Relaxed structures: R-3m NiCl2(0001) on P-3m1 MgCl2(0001)

1 cell of NiCl2(0001) on 1 of MgCl2(0001), with [11-20] along [11-20]; the film is strained by +4.9% and +4.9% in the plane and −5.4% along its normal. The learned potential PET-MAD placed the film on the substrate, for up to three pairs of terminations. DFT then relaxed up to 6 Å on each side of the interface, with the rest of the substrate held and the rest of the film rigid, and the same atoms of each slab alone.

The interface (16 Cl, 4 Mg and 4 Ni atoms), relaxed in r2SCAN+rVV10:
24
Lattice="3.6148 0 0 -1.8074 3.1305 0 0 0 56" pbc="T T F"
Cl 1.804 1.04 6.99
Mg 1.801 3.126 8.368
Cl -0.005 2.082 9.733
Cl 1.807 1.044 12.826
Mg 0 0 14.192
Cl 0 2.087 15.558
Cl 1.807 1.044 18.671
Mg 0 0 20.037
Cl 0 2.087 21.403
Cl 1.839 0.979 24.488
Mg 1.84 3.065 25.86
Cl 0.033 2.019 27.23
Cl 1.87 2.996 30.323
Ni 1.87 0.908 31.579
Cl 0.063 1.951 32.832
Cl 1.871 0.907 35.756
Ni 0.064 1.951 37.004
Cl 1.871 2.994 38.252
Cl 0.064 1.951 41.148
Ni 1.871 2.994 42.395
Cl 1.871 0.907 43.643
Cl 1.871 2.994 46.539
Ni 1.871 0.907 47.787
Cl 0.064 1.951 49.035

The strained slab of R-3m NiCl2(0001) alone (8 Cl and 4 Ni atoms), relaxed in r2SCAN+rVV10:
12
Lattice="3.6148 0 0 -1.8074 3.1305 0 0 0 32" pbc="T T F"
Cl 1.872 2.995 6.444
Ni 1.872 0.908 7.703
Cl 0.065 1.951 8.955
Cl 1.871 0.907 12.057
Ni 0.064 1.951 13.304
Cl 1.871 2.994 14.552
Cl 0.064 1.951 17.448
Ni 1.871 2.994 18.696
Cl 1.871 0.907 19.943
Cl 1.871 2.994 22.839
Ni 1.871 0.907 24.087
Cl 0.064 1.951 25.335
